Relaxed point defects in Hf2GaC (P63/mmc)

Each is one defect in a periodic cell, named by the atoms that it adds and removes. Nearby atoms may have rearranged, and its site needn't be the most stable one. Unless it was free, the lattice is the bulk crystal's, which may come from another functional.

One interstitial He atom (C14Ga14HeHf28), relaxed in r2SCAN with the lattice free:
57
Lattice="6.5626 5.6834 0 1.6407 -8.5251 0 0 0 -13.9853" pbc="T T T"
Hf 1.645 -4.724 -12.758
Hf 4.925 -4.729 -12.771
Hf 3.286 -1.9 -12.771
Hf 6.555 -1.896 -12.771
Hf 4.93 0.938 -12.758
Hf 6.55 3.787 -12.758
Hf 1.641 0.947 -12.748
Ga 3.379 -3.82 -10.495
Ga 6.541 -3.689 -10.495
Ga 1.64 -1.556 -10.495
Ga 4.846 -1.016 -10.495
Ga 7.677 -0.642 -10.495
He 1.641 0.947 -10.496
Ga 6.563 1.894 -10.495
Ga 3.809 2.198 -10.495
Hf 1.645 -4.725 -8.231
Hf 4.925 -4.729 -8.218
Hf 3.286 -1.9 -8.218
Hf 6.555 -1.896 -8.218
Hf 1.641 0.947 -8.241
Hf 4.93 0.938 -8.231
Hf 6.55 3.787 -8.231
C 3.28 -5.7 -6.992
C 1.638 -2.838 -6.971
C 4.922 -2.842 -6.963
C 0.015 0.007 -6.992
C 3.268 0.009 -6.992
C 6.567 0.001 -6.971
C 4.92 2.837 -6.971
Hf 1.642 -6.63 -5.739
Hf 3.281 -3.795 -5.733
Hf 6.568 -3.786 -5.733
Hf 1.64 -0.947 -5.739
Hf 4.917 -0.944 -5.733
Hf 3.281 1.893 -5.739
Hf 6.563 1.894 -5.739
Ga 1.64 -4.751 -3.502
Ga 4.931 -4.745 -3.502
Ga 3.269 -1.898 -3.502
Ga 6.566 -1.882 -3.502
Ga 1.641 0.947 -3.502
Ga 4.91 0.955 -3.502
Ga 6.575 3.796 -3.502
Hf 1.642 -6.63 -1.265
Hf 3.281 -3.795 -1.271
Hf 6.568 -3.786 -1.271
Hf 1.64 -0.947 -1.265
Hf 4.917 -0.943 -1.271
Hf 3.281 1.893 -1.265
Hf 6.563 1.894 -1.265
C 3.28 -5.7 -0.012
C 1.638 -2.838 -0.033
C 4.922 -2.842 -0.041
C 0.015 0.007 -0.012
C 3.268 0.009 -0.012
C 6.567 0.001 -0.033
C 4.92 2.837 -0.033

One interstitial H atom (C18Ga18HHf36), relaxed in r2SCAN with the lattice free:
73
Lattice="4.9221 8.5253 0 4.9221 -8.5253 0 0 0 -13.9058" pbc="T T T"
C 1.639 -2.836 -13.891
C 4.924 -2.832 -13.896
C 3.284 0.008 -13.896
C 6.563 0.008 -13.896
C 4.924 2.854 -13.891
C 3.287 5.69 -13.891
Hf 4.924 -4.736 -12.669
Hf 3.284 -1.886 -12.652
Hf 6.563 -1.886 -12.652
Hf 1.635 0.96 -12.669
Hf 4.924 0.954 -12.652
Hf 8.212 0.96 -12.669
Hf 3.28 3.795 -12.653
Hf 6.568 3.795 -12.653
Hf 4.924 6.643 -12.653
Ga 4.924 -6.623 -10.425
Ga 3.303 -3.798 -10.425
Ga 6.545 -3.798 -10.425
Ga 1.637 -0.913 -10.425
Ga 4.924 -0.939 -10.425
Ga 8.21 -0.913 -10.425
Ga 3.258 1.894 -10.425
Ga 6.589 1.894 -10.425
Ga 4.924 4.745 -10.425
Hf 4.924 -4.736 -8.18
Hf 3.284 -1.886 -8.197
Hf 6.563 -1.886 -8.197
Hf 1.635 0.96 -8.18
Hf 4.924 0.954 -8.197
Hf 8.212 0.96 -8.18
Hf 3.28 3.795 -8.196
Hf 6.568 3.795 -8.196
Hf 4.924 6.643 -8.196
C 1.639 -2.836 -6.958
C 4.924 -2.832 -6.954
C 3.284 0.008 -6.954
C 6.563 0.008 -6.954
C 4.924 2.854 -6.958
C 3.287 5.69 -6.958
C 4.924 -8.505 -6.933
C 3.293 -5.681 -6.933
C 6.554 -5.681 -6.933
Hf 3.278 -3.776 -5.712
Hf 6.57 -3.776 -5.712
Hf 1.643 -0.946 -5.712
Hf 4.924 -0.939 -5.695
Hf 8.204 -0.946 -5.712
Hf 3.289 1.905 -5.712
Hf 6.558 1.905 -5.712
Hf 4.924 4.745 -5.699
Hf 4.924 -6.623 -5.62
H 4.924 -6.622 -3.472
Ga 4.924 -4.478 -3.472
Ga 3.25 -1.905 -3.472
Ga 6.597 -1.905 -3.472
Ga 1.859 0.83 -3.472
Ga 7.988 0.83 -3.472
Ga 4.924 0.993 -3.472
Ga 3.256 3.782 -3.472
Ga 6.592 3.782 -3.472
Ga 4.924 6.671 -3.472
Hf 4.924 -6.622 -1.323
Hf 3.278 -3.776 -1.231
Hf 6.57 -3.776 -1.231
Hf 1.643 -0.946 -1.231
Hf 4.924 -0.939 -1.249
Hf 8.204 -0.946 -1.231
Hf 3.289 1.905 -1.231
Hf 6.558 1.905 -1.231
Hf 4.924 4.745 -1.245
C 4.924 -8.505 -0.01
C 3.293 -5.681 -0.01
C 6.554 -5.681 -0.01

One interstitial B atom (BC18Ga18Hf36), relaxed in r2SCAN with the lattice free:
73
Lattice="4.9237 8.5281 0 4.9237 -8.5281 0 0 0 -13.8706" pbc="T T T"
C 4.923 -2.863 -13.859
C 3.279 -0.015 -13.859
C 4.922 2.832 -13.859
C 8.211 2.832 -13.859
C 3.286 5.665 -13.859
C 4.931 8.513 -13.859
C 1.643 2.827 -13.838
Hf 3.285 -1.91 -12.629
Hf 6.567 -1.889 -12.642
Hf 4.944 0.922 -12.642
Hf 8.189 0.922 -12.642
Hf 6.567 3.774 -12.629
Hf 4.924 6.618 -12.629
Hf 4.945 -4.764 -12.546
Hf 1.643 0.954 -12.546
Hf 3.265 3.764 -12.546
Ga 4.692 -6.783 -10.402
Ga 3.166 -3.737 -10.402
Ga 6.567 -3.537 -10.402
Ga 1.643 -1.099 -10.402
Ga 4.894 -0.981 -10.402
Ga 8.239 -0.981 -10.402
Ga 3.517 1.745 -10.402
Ga 6.567 1.916 -10.402
B 1.643 2.827 -10.402
Ga 5.044 4.791 -10.402
Hf 4.945 -4.764 -8.258
Hf 1.643 0.954 -8.258
Hf 3.265 3.764 -8.258
Hf 3.285 -1.91 -8.175
Hf 6.567 -1.889 -8.162
Hf 4.944 0.922 -8.162
Hf 8.189 0.922 -8.162
Hf 6.567 3.774 -8.175
Hf 4.924 6.618 -8.175
C 1.643 2.827 -6.966
C 4.923 -2.863 -6.946
C 3.279 -0.015 -6.946
C 6.567 -0.015 -6.907
C 4.922 2.832 -6.946
C 8.211 2.832 -6.946
C 3.286 5.665 -6.946
C 6.567 5.67 -6.926
C 4.931 8.513 -6.946
Hf 4.935 -6.642 -5.731
Hf 3.298 -3.814 -5.709
Hf 6.567 -3.817 -5.731
Hf 4.915 -0.969 -5.683
Hf 8.218 -0.969 -5.683
Hf 1.643 -0.947 -5.709
Hf 3.274 1.886 -5.731
Hf 6.567 1.892 -5.683
Hf 4.911 4.715 -5.709
Ga 4.947 -4.766 -3.467
Ga 6.567 -1.966 -3.467
Ga 3.268 -1.92 -3.467
Ga 1.643 0.957 -3.467
Ga 4.877 0.96 -3.467
Ga 8.256 0.96 -3.467
Ga 3.263 3.763 -3.467
Ga 6.567 3.793 -3.467
Ga 4.941 6.609 -3.467
Hf 4.915 -0.969 -1.251
Hf 8.218 -0.969 -1.251
Hf 6.567 1.892 -1.251
Hf 4.935 -6.642 -1.203
Hf 3.298 -3.814 -1.225
Hf 6.567 -3.817 -1.203
Hf 1.643 -0.947 -1.225
Hf 3.274 1.886 -1.203
Hf 4.911 4.715 -1.225
C 6.567 -0.015 -0.027
C 6.567 5.67 -0.008

One interstitial P atom (C18Ga18Hf36P), relaxed in r2SCAN with the lattice free:
73
Lattice="-4.9275 -8.5494 0 -9.8648 0.0057 0 0 -0.0001 -13.8792" pbc="T T T"
C -11.459 -8.528 -13.856
C -11.465 -2.817 -13.854
C -8.186 -2.826 -13.86
C -4.888 -2.827 -13.861
C -13.12 -5.681 -13.836
Hf -9.799 -7.576 -12.662
Hf -6.534 -7.574 -12.698
Hf -8.172 -4.739 -12.66
Hf -3.246 -1.86 -12.656
Hf -13.122 -7.585 -12.625
Hf -11.453 -4.716 -12.602
Hf -4.914 -4.736 -12.629
Hf -9.827 -1.858 -12.647
Hf -6.53 -1.876 -12.627
Ga -11.434 -6.655 -10.413
Ga -4.95 -6.664 -10.413
Ga -8.135 -6.63 -10.413
Ga -9.772 -3.759 -10.413
Ga -6.556 -3.805 -10.413
Ga -3.283 -3.751 -10.413
Ga -8.196 -0.929 -10.413
Ga -4.882 -0.907 -10.413
Ga -1.591 -0.873 -10.413
Hf -13.122 -7.585 -8.2
Hf -9.799 -7.576 -8.164
Hf -11.453 -4.716 -8.223
Hf -8.172 -4.739 -8.165
Hf -4.914 -4.736 -8.196
Hf -9.827 -1.858 -8.179
Hf -6.53 -1.876 -8.198
Hf -3.246 -1.86 -8.17
Hf -6.534 -7.574 -8.127
C -11.459 -8.528 -6.97
C -13.12 -5.681 -6.989
C -11.465 -2.817 -6.971
C -8.186 -2.826 -6.965
C -4.888 -2.827 -6.964
C -14.748 -8.513 -6.908
C -8.17 -8.52 -6.922
C -9.815 -5.673 -6.944
C -6.536 -5.68 -6.898
Hf -11.494 -6.613 -5.764
Hf -3.243 -3.82 -5.768
Hf -9.84 -3.772 -5.713
Hf -6.535 -3.752 -5.711
Hf -8.162 -0.932 -5.713
Hf -4.899 -0.932 -5.68
Hf -8.179 -6.62 -5.61
Hf -4.874 -6.612 -5.647
Hf -1.59 -0.934 -5.649
Ga -12.992 -7.649 -3.473
Ga -10.28 -7.449 -3.473
P -6.339 -7.273 -3.473
Ga -11.408 -4.863 -3.473
Ga -8.248 -4.477 -3.473
Ga -4.858 -4.401 -3.473
Ga -2.724 -2.474 -3.473
Ga -9.644 -1.968 -3.473
Ga -6.592 -1.928 -3.473
Ga -3.307 -0.139 -3.473
Hf -8.179 -6.62 -1.336
Hf -4.874 -6.612 -1.299
Hf -4.899 -0.932 -1.266
Hf -1.59 -0.934 -1.297
Hf -11.494 -6.613 -1.182
Hf -9.84 -3.772 -1.233
Hf -6.535 -3.752 -1.235
Hf -3.243 -3.82 -1.178
Hf -8.162 -0.932 -1.234
C -14.748 -8.513 -0.038
C -8.17 -8.52 -0.024
C -9.815 -5.673 -0.002
C -6.536 -5.68 -0.048

One interstitial O atom (C18Ga18Hf36O), relaxed in r2SCAN with the lattice free:
73
Lattice="4.9231 8.527 0 4.9231 -8.527 0 0 0 -14.0181" pbc="T T T"
C 4.919 -2.849 -13.996
C 0.005 -0.001 -13.961
C 3.28 -0.001 -13.961
C 6.566 0.003 -13.996
C 1.643 2.835 -13.961
C 4.934 2.844 -13.967
C 8.198 2.844 -13.967
C 3.289 5.678 -13.996
C 6.566 5.671 -13.967
Hf 4.922 -4.734 -12.738
Hf 3.288 -1.904 -12.738
Hf 6.566 -1.898 -12.747
Hf 1.643 0.944 -12.681
Hf 4.931 0.943 -12.738
Hf 8.2 0.943 -12.738
Hf 3.286 3.793 -12.738
Hf 6.566 3.786 -12.713
Hf 4.92 6.623 -12.738
Ga 4.911 -6.628 -10.491
Ga 3.301 -3.783 -10.505
Ga 6.566 -3.775 -10.506
Ga 1.643 -0.967 -10.491
Ga 4.94 -0.96 -10.506
Ga 8.191 -0.96 -10.506
Ga 3.297 1.899 -10.491
Ga 6.566 1.871 -10.505
Ga 4.907 4.744 -10.505
Hf 4.93 -4.733 -8.265
Hf 3.294 -1.898 -8.265
Hf 1.643 0.944 -8.262
Hf 4.929 0.935 -8.265
Hf 8.202 0.935 -8.265
Hf 3.278 3.794 -8.265
Hf 6.566 3.786 -8.286
Hf 4.915 6.63 -8.265
Hf 6.566 -1.898 -8.237
C 4.929 -2.843 -7.004
C 8.202 -2.843 -7.004
C 3.286 -0.005 -7.023
C 6.566 -0.009 -7.004
C 1.643 2.842 -7.023
C 4.94 2.848 -7.045
C 8.191 2.848 -7.045
C 6.566 5.664 -7.045
C 4.922 8.522 -7.023
Hf 4.878 -6.609 -5.811
Hf 3.279 -3.796 -5.778
Hf 1.643 -1.004 -5.811
Hf 3.33 1.918 -5.811
Hf 6.566 1.897 -5.778
Hf 4.93 4.731 -5.778
Hf 6.566 -3.805 -5.746
Hf 4.914 -0.945 -5.746
Hf 8.217 -0.945 -5.746
Ga 1.643 0.944 -3.948
Ga 4.873 -4.696 -3.5
Ga 3.296 -1.965 -3.5
Ga 6.566 -1.898 -3.499
Ga 4.989 0.967 -3.5
Ga 8.142 0.967 -3.5
Ga 3.335 3.831 -3.5
Ga 6.566 3.786 -3.502
Ga 4.912 6.562 -3.5
O 1.643 0.944 -2.146
Hf 4.93 -6.639 -1.201
Hf 3.27 -3.801 -1.21
Hf 6.566 -3.776 -1.222
Hf 4.939 -0.959 -1.222
Hf 8.192 -0.959 -1.222
Hf 1.643 -0.945 -1.201
Hf 3.278 1.888 -1.201
Hf 6.566 1.907 -1.21
Hf 4.938 4.726 -1.21

One interstitial Cl atom (C18ClGa18Hf36), relaxed in r2SCAN with the lattice free:
73
Lattice="4.9432 8.5572 -0.0001 4.9433 -8.5572 0 -0.0003 -0.0002 -13.8711" pbc="T T T"
C 3.382 -5.743 -13.797
C 1.729 -2.874 -13.821
C 5.019 -2.886 -13.771
C 6.672 -0.047 -13.797
C 5.018 2.814 -13.797
C 3.38 5.671 -13.769
Hf 1.729 0.923 -12.681
Hf 5.034 -4.81 -12.583
Hf 3.364 -1.909 -12.58
Hf 5.013 0.911 -12.601
Hf 8.331 0.911 -12.601
Hf 3.366 3.747 -12.581
Hf 6.672 3.773 -12.58
Hf 5.037 6.648 -12.578
Hf 6.671 -1.931 -12.543
Ga 5.092 -6.738 -10.367
Ga 6.669 -3.893 -10.368
Ga 3.399 -3.809 -10.367
Ga 4.977 -0.951 -10.368
Ga 1.729 -0.892 -10.368
Ga 8.366 -0.95 -10.368
Ga 3.31 1.816 -10.368
Ga 6.671 1.819 -10.368
Ga 5.004 4.747 -10.368
Hf 5.034 -4.81 -8.152
Hf 3.364 -1.909 -8.155
Hf 6.671 -1.931 -8.192
Hf 3.366 3.747 -8.155
Hf 6.672 3.774 -8.155
Hf 5.037 6.648 -8.157
Hf 1.729 0.923 -8.054
Hf 5.013 0.911 -8.134
Hf 8.331 0.912 -8.134
C 5.02 -2.886 -6.964
C 3.38 5.671 -6.966
C 3.382 -5.743 -6.937
C 1.729 -2.874 -6.914
C 6.672 -0.047 -6.938
C 5.019 2.814 -6.938
C 0.085 -0.018 -6.84
C 3.373 -0.017 -6.839
C 1.729 2.808 -6.83
Hf 3.395 -3.824 -5.708
Hf 6.673 -3.8 -5.717
Hf 5.029 -1.016 -5.683
Hf 8.315 -1.018 -5.685
Hf 6.672 1.856 -5.679
Hf 5.004 4.734 -5.712
Hf 4.956 -6.645 -5.602
Hf 1.729 -1.038 -5.629
Hf 3.445 1.913 -5.602
Ga 5.138 -4.233 -3.432
Ga 3.364 -2.064 -3.432
Ga 6.672 -1.865 -3.432
Ga 5.205 0.595 -3.432
Ga 8.142 0.582 -3.432
Cl 1.729 1.077 -3.432
Ga 7.915 3.133 -3.432
Ga 5.463 3.161 -3.432
Ga 3.267 4.314 -3.432
Ga 5.045 6.487 -3.432
Hf 4.956 -6.645 -1.262
Hf 3.446 1.913 -1.262
Hf 3.395 -3.824 -1.156
Hf 1.729 -1.038 -1.235
Hf 5.029 -1.016 -1.181
Hf 8.315 -1.018 -1.179
Hf 6.672 1.856 -1.185
Hf 5.004 4.734 -1.152
Hf 6.673 -3.8 -1.147
C 0.085 -0.017 -0.024
C 3.373 -0.017 -0.025
C 1.729 2.808 -0.034

One interstitial F atom (C18FGa18Hf36), relaxed in r2SCAN with the lattice free:
73
Lattice="4.9299 8.5389 0 4.9299 -8.5389 0 0 0 -13.9303" pbc="T T T"
C 4.927 -2.831 -13.913
C 8.217 -2.84 -13.889
C 3.29 0.005 -13.913
C 6.565 0.005 -13.913
C 4.927 2.858 -13.889
C 6.568 5.699 -13.889
Hf 4.927 -4.745 -12.7
Hf 3.291 -1.885 -12.672
Hf 6.564 -1.885 -12.672
Hf 4.927 0.949 -12.672
Hf 1.633 0.962 -12.7
Hf 8.222 0.962 -12.7
Hf 3.278 3.8 -12.661
Hf 6.576 3.8 -12.661
Hf 4.927 6.656 -12.661
Ga 4.927 -6.633 -10.443
Ga 3.32 -3.816 -10.443
Ga 6.534 -3.816 -10.443
Ga 1.633 -0.894 -10.443
Ga 4.927 -0.94 -10.443
Ga 8.221 -0.894 -10.443
Ga 3.241 1.889 -10.443
Ga 6.614 1.889 -10.443
Ga 4.927 4.752 -10.443
Hf 4.927 -4.745 -8.186
Hf 3.291 -1.885 -8.214
Hf 6.564 -1.885 -8.214
Hf 4.927 0.949 -8.214
Hf 1.633 0.962 -8.186
Hf 8.222 0.962 -8.186
Hf 3.278 3.8 -8.225
Hf 6.576 3.8 -8.225
Hf 4.927 6.656 -8.225
C 4.927 -2.831 -6.974
C 8.217 -2.84 -6.997
C 3.29 0.005 -6.974
C 6.565 0.005 -6.974
C 4.927 2.858 -6.997
C 6.568 5.699 -6.997
C 4.927 -8.512 -6.934
C 3.3 -5.694 -6.934
C 6.555 -5.694 -6.934
Hf 3.268 -3.775 -5.739
Hf 6.587 -3.775 -5.739
Hf 1.643 -0.96 -5.739
Hf 8.212 -0.96 -5.739
Hf 4.927 -0.94 -5.679
Hf 3.302 1.914 -5.739
Hf 6.553 1.914 -5.739
Hf 4.927 4.752 -5.738
Hf 4.927 -6.633 -5.607
F 4.927 -6.633 -3.478
Ga 4.927 -4.071 -3.478
Ga 3.159 -1.961 -3.478
Ga 6.695 -1.961 -3.478
Ga 2.217 0.625 -3.478
Ga 7.638 0.625 -3.478
Ga 4.927 1.101 -3.478
Ga 3.341 3.836 -3.478
Ga 6.513 3.836 -3.478
Ga 4.927 6.584 -3.478
Hf 4.927 -6.633 -1.348
Hf 4.927 -0.94 -1.277
Hf 3.268 -3.775 -1.217
Hf 6.587 -3.775 -1.217
Hf 1.643 -0.96 -1.217
Hf 8.212 -0.96 -1.217
Hf 3.302 1.914 -1.217
Hf 6.553 1.914 -1.217
Hf 4.927 4.752 -1.217
C 4.927 -8.512 -0.021
C 3.3 -5.694 -0.021
C 6.555 -5.694 -0.021

One interstitial N atom (C18Ga18Hf36N), relaxed in r2SCAN with the lattice free:
73
Lattice="4.9221 8.5253 0 4.9221 -8.5253 0 0 0 -14.0438" pbc="T T T"
C 4.916 -2.85 -14.014
C 3.285 -0.005 -13.971
C 6.564 0.005 -14.014
C 1.642 2.841 -13.971
C 4.935 2.845 -13.985
C 8.194 2.845 -13.985
C 3.291 5.676 -14.014
C 6.564 5.667 -13.985
C 4.921 8.52 -13.971
Hf 4.922 -4.736 -12.762
Hf 3.285 -1.902 -12.762
Hf 6.564 -1.898 -12.764
Hf 4.928 0.944 -12.762
Hf 8.201 0.944 -12.762
Hf 3.285 3.789 -12.762
Hf 4.922 6.624 -12.762
Hf 1.642 0.944 -12.692
Hf 6.564 3.786 -12.727
Ga 4.903 -6.622 -10.509
Ga 3.299 -3.783 -10.523
Ga 6.564 -3.777 -10.526
Ga 1.642 -0.975 -10.509
Ga 4.937 -0.958 -10.526
Ga 8.192 -0.958 -10.526
Ga 3.304 1.903 -10.509
Ga 6.564 1.872 -10.523
Ga 4.907 4.742 -10.523
Hf 4.928 -4.731 -8.28
Hf 3.293 -1.898 -8.28
Hf 6.564 -1.898 -8.252
Hf 1.642 0.944 -8.285
Hf 4.928 0.935 -8.28
Hf 8.2 0.935 -8.28
Hf 3.278 3.794 -8.28
Hf 6.564 3.786 -8.306
Hf 4.914 6.627 -8.28
C 4.937 2.846 -7.062
C 8.192 2.846 -7.062
C 6.564 5.665 -7.062
C 4.929 -2.842 -7.021
C 8.2 -2.842 -7.021
C 3.284 -0.004 -7.04
C 6.564 -0.009 -7.021
C 1.642 2.84 -7.04
C 4.922 8.521 -7.04
Hf 4.882 -6.61 -5.827
Hf 3.274 -3.798 -5.798
Hf 6.564 -3.806 -5.76
Hf 1.642 -0.999 -5.827
Hf 4.912 -0.944 -5.76
Hf 8.216 -0.944 -5.76
Hf 3.324 1.915 -5.827
Hf 6.564 1.901 -5.798
Hf 4.933 4.728 -5.798
Ga 1.642 0.944 -3.933
Ga 4.859 -4.649 -3.509
Ga 3.329 -1.999 -3.509
Ga 6.564 -1.898 -3.505
Ga 5.034 0.954 -3.509
Ga 8.094 0.954 -3.509
Ga 6.564 3.786 -3.506
Ga 3.347 3.876 -3.509
Ga 4.877 6.526 -3.509
N 1.642 0.944 -2.142
Hf 4.957 -6.653 -1.226
Hf 3.27 -3.8 -1.205
Hf 6.564 -3.765 -1.217
Hf 4.947 -0.964 -1.217
Hf 8.182 -0.964 -1.217
Hf 1.642 -0.912 -1.226
Hf 3.25 1.872 -1.226
Hf 6.564 1.906 -1.205
Hf 4.936 4.726 -1.205

One interstitial Co atom (C18CoGa18Hf36, net moment 1.2 μB), relaxed in r2SCAN with the lattice free:
73
Lattice="9.8534 0.0049 0 4.9225 -8.5274 0 0 0 -13.9511" pbc="T T T"
C 4.908 -8.492 -13.939
Hf 8.174 -4.693 -12.76
Hf 9.815 -7.55 -12.686
Hf 6.573 -7.54 -12.697
Hf 13.118 -7.536 -12.706
Hf 4.933 -4.712 -12.742
Hf 11.472 -4.671 -12.679
Hf 3.293 -1.86 -12.704
Hf 6.564 -1.873 -12.738
Hf 9.818 -1.864 -12.712
Ga 4.954 -6.67 -10.467
Ga 11.498 -6.567 -10.467
Ga 8.143 -6.397 -10.467
Ga 3.437 -4.055 -10.467
Ga 9.516 -3.826 -10.467
Ga 6.51 -3.736 -10.467
Ga 1.586 -2.227 -10.467
Ga 5.083 -0.974 -10.467
Ga 8.119 -0.862 -10.467
Co 2.729 -0.213 -10.467
Hf 11.472 -4.671 -8.254
Hf 9.815 -7.55 -8.247
Hf 6.573 -7.54 -8.236
Hf 13.118 -7.536 -8.227
Hf 4.933 -4.712 -8.191
Hf 8.174 -4.693 -8.173
Hf 3.293 -1.86 -8.229
Hf 6.564 -1.873 -8.195
Hf 9.818 -1.864 -8.221
C 4.908 -8.492 -6.994
C 8.201 -8.498 -6.955
C 11.477 -8.486 -6.98
C 3.264 -5.648 -6.981
C 9.841 -5.649 -6.98
C 1.628 -2.804 -6.966
C 4.924 -2.814 -6.952
C 6.553 -5.658 -6.941
C 8.199 -2.803 -6.943
Hf 11.475 -6.591 -5.755
Hf 4.908 -6.607 -5.729
Hf 8.204 -6.605 -5.724
Hf 3.266 -3.753 -5.738
Hf 6.555 -3.755 -5.694
Hf 9.85 -3.755 -5.728
Hf 1.631 -0.913 -5.746
Hf 4.917 -0.909 -5.73
Hf 8.202 -0.901 -5.727
Ga 6.543 -7.556 -3.491
Ga 9.865 -7.538 -3.491
Ga 13.107 -7.53 -3.491
Ga 4.876 -4.719 -3.491
Ga 8.227 -4.721 -3.491
Ga 11.495 -4.72 -3.491
Ga 3.261 -1.854 -3.491
Ga 6.564 -1.83 -3.491
Ga 9.854 -1.841 -3.491
Hf 4.908 -6.607 -1.253
Hf 8.204 -6.605 -1.258
Hf 6.555 -3.755 -1.288
Hf 9.85 -3.755 -1.254
Hf 4.917 -0.909 -1.252
Hf 8.202 -0.901 -1.255
Hf 11.475 -6.591 -1.227
Hf 3.266 -3.753 -1.244
Hf 1.631 -0.913 -1.236
C 8.201 -8.498 -0.027
C 11.477 -8.486 -0.002
C 6.553 -5.658 -0.041
C 3.264 -5.648 -0.001
C 9.841 -5.649 -0.002
C 1.628 -2.803 -0.017
C 4.923 -2.814 -0.03
C 8.199 -2.803 -0.039
